Relaxed crystal structures

La2NCl3 (Ibam), relaxed in r2SCAN:
{"group": "Ibam", "cell": {"a": 6.946, "b": 13.829, "c": 6.171}, "sites": [["La", "8j", 0.177, 0.0937, 0], ["N", "4a", 0, 0, 0.25], ["Cl", "4b", 0.5, 0, 0.25], ["Cl", "8j", 0.1887, 0.8031, 0]]}

LaCl3 (P63/m), relaxed in r2SCAN:
{"group": "P6_3/m", "cell": {"a": 7.545, "c": 4.382}, "sites": [["La", "2c", "1/3", "2/3", 0.25], ["Cl", "6h", 0.3896, 0.3035, 0.25]]}

Y2NCl3 (C2/c), relaxed in r2SCAN:
{"group": "C2/c", "cell": {"a": 15.475, "b": 6.681, "c": 6.1, "beta": 123.47}, "sites": [["Y", "8f", 0.091, 0.1706, 0.1363], ["N", "4e", 0, 0.9876, 0.25], ["Cl", "4e", 0, 0.4943, 0.25], ["Cl", "8f", 0.779, 0.1395, 0.7984]]}

LaYCl6 (P-3), relaxed in r2SCAN:
{"group": "P-3", "cell": {"a": 7.5, "c": 8.373}, "sites": [["La", "2d", "1/3", "2/3", 0.1276], ["Y", "2d", "1/3", "2/3", 0.6211], ["Cl", "6g", 0.3916, 0.2992, 0.1356], ["Cl", "6g", 0.3918, 0.3052, 0.6156]]}

LaYCl6 (P21/m), relaxed in r2SCAN:
{"group": "P2_1/m", "cell": {"a": 14.938, "b": 4.217, "c": 7.452, "beta": 119.94}, "sites": [["La", "2e", 0.0882, 0.25, 0.3377], ["Y", "2e", 0.5786, 0.25, 0.3299], ["Cl", "2e", 0.897, 0.25, 0.3814], ["Cl", "2e", 0.7839, 0.25, 0.6915], ["Cl", "2e", 0.0556, 0.25, 0.9118], ["Cl", "2e", 0.4063, 0.25, 0.3979], ["Cl", "2e", 0.3028, 0.25, 0.7009], ["Cl", "2e", 0.5538, 0.25, 0.913]]}

LaCl3 (Pnma), relaxed in r2SCAN:
{"group": "Pnma", "cell": {"a": 7.616, "b": 8.926, "c": 6.141}, "sites": [["La", "4c", 0.3736, 0.25, 0.0447], ["Cl", "4c", 0.5318, 0.25, 0.626], ["Cl", "8d", 0.1702, 0.0623, 0.3508]]}

LaYCl6 (P-1), relaxed in r2SCAN:
{"group": "P-1", "cell": {"a": 7.555, "b": 8.617, "c": 8.289, "alpha": 61.31, "beta": 89.98, "gamma": 115.71}, "sites": [["La", "2i", 0.332, 0.6685, 0.7903], ["Y", "2i", 0.3292, 0.6622, 0.2949], ["Cl", "2i", 0.6012, 0.6891, 0.0447], ["Cl", "2i", 0.2945, 0.9, 0.9404], ["Cl", "2i", 0.0906, 0.3869, 0.1925], ["Cl", "2i", 0.6075, 0.7053, 0.508], ["Cl", "2i", 0.3066, 0.9147, 0.4029], ["Cl", "2i", 0.0909, 0.3959, 0.6669]]}

LaGdCl6 (P-1), relaxed in r2SCAN:
{"group": "P-1", "cell": {"a": 7.51, "b": 8.62, "c": 8.441, "alpha": 60.66, "beta": 89.97, "gamma": 115.75}, "sites": [["La", "2i", 0.3325, 0.6672, 0.7908], ["Gd", "2i", 0.3326, 0.6657, 0.2931], ["Cl", "2i", 0.6061, 0.6931, 0.0383], ["Cl", "2i", 0.2999, 0.9083, 0.9307], ["Cl", "2i", 0.0899, 0.3885, 0.189], ["Cl", "2i", 0.6098, 0.7007, 0.5146], ["Cl", "2i", 0.3051, 0.9142, 0.4081], ["Cl", "2i", 0.0866, 0.3928, 0.6712]]}

LaCl3 (P63/mmc), relaxed in r2SCAN:
{"group": "P6_3/mmc", "cell": {"a": 5.061, "c": 8.877}, "sites": [["La", "2c", "1/3", "2/3", 0.25], ["Cl", "2b", 0, 0, 0.25], ["Cl", "4f", "1/3", "2/3", 0.5771]]}
